Relaxed point defects in Cu2ZnSiTe4 (I-4)

Each is one defect in a periodic cell, named by the atoms that it adds and removes. Nearby atoms may have rearranged, and its site needn't be the most stable one. Unless it was free, the lattice is the bulk crystal's, which may come from another functional.

One Cu vacancy (Cu15Si8Te32Zn8), relaxed in r2SCAN:
63
Lattice="-11.9709 0 0 0 -11.9709 0 17.9564 17.9564 11.8688" pbc="T T T"
Cu 0.033 -6.011 0.038
Zn -8.983 -2.989 0.002
Zn -2.988 -2.996 0.002
Cu -0.033 0.026 0.038
Zn -2.969 -9.023 0.051
Zn -9.002 -8.933 0.051
Te -4.511 -7.429 1.504
Te -7.439 -4.517 1.491
Te -1.478 -4.541 1.506
Te -4.532 -1.468 1.491
Te 1.478 -1.445 1.506
Te -7.46 1.444 1.504
Te 1.458 -7.452 1.585
Te -1.458 1.467 1.585
Si 2.995 -5.98 2.931
Si -2.995 -0.005 2.931
Si -2.998 -5.984 3.003
Cu -5.985 -2.993 2.967
Cu 0 -2.993 2.968
Si 2.998 -0.002 3.003
Cu -5.985 2.993 2.967
Te 1.526 1.534 4.349
Te -1.526 4.451 4.349
Te 1.549 -4.467 4.43
Te -4.461 -4.446 4.443
Te -1.549 -1.518 4.43
Te 4.461 -1.539 4.443
Te -4.438 1.515 4.428
Te 4.438 4.471 4.428
Zn 0.045 0.024 5.884
Zn 5.989 0.005 5.932
Cu -2.967 3.025 5.897
Cu 2.967 2.96 5.897
Zn -0.045 5.962 5.884
Zn 5.982 5.98 5.932
Cu 2.992 8.972 5.941
Cu 8.979 8.985 5.941
Te 4.456 1.546 7.428
Te 10.456 1.541 7.407
Te 1.515 4.445 7.407
Te 7.515 4.44 7.428
Te 4.467 7.524 7.447
Te 10.452 7.523 7.431
Te 1.519 10.434 7.431
Te 7.504 10.432 7.447
Si 5.985 2.993 8.902
Si 11.971 2.993 8.881
Cu 2.982 5.974 8.897
Cu 8.966 5.996 8.906
Si 5.985 8.978 8.922
Si 11.971 8.978 8.902
Cu 3.005 11.96 8.906
Cu 8.989 11.983 8.897
Te 4.539 4.522 10.375
Te 10.517 4.511 10.356
Te 7.438 7.464 10.396
Te 13.426 7.459 10.372
Te 4.533 10.493 10.396
Te 10.515 10.497 10.372
Te 7.432 13.434 10.375
Te 13.425 13.445 10.356
Cu 11.964 5.986 11.863
Cu 11.977 11.97 11.863
